Relaxed crystal structures

ScNbO4 (P2/c), relaxed in PBEsol:
{"group": "P2/c", "cell": {"a": 4.808, "b": 5.665, "c": 5.072, "beta": 91.11}, "sites": [["Sc", "2f", 0.5, 0.6821, 0.25], ["Nb", "2e", 0, 0.1833, 0.25], ["O", "4g", 0.2185, 0.106, 0.937], ["O", "4g", 0.2648, 0.3861, 0.4074]]}
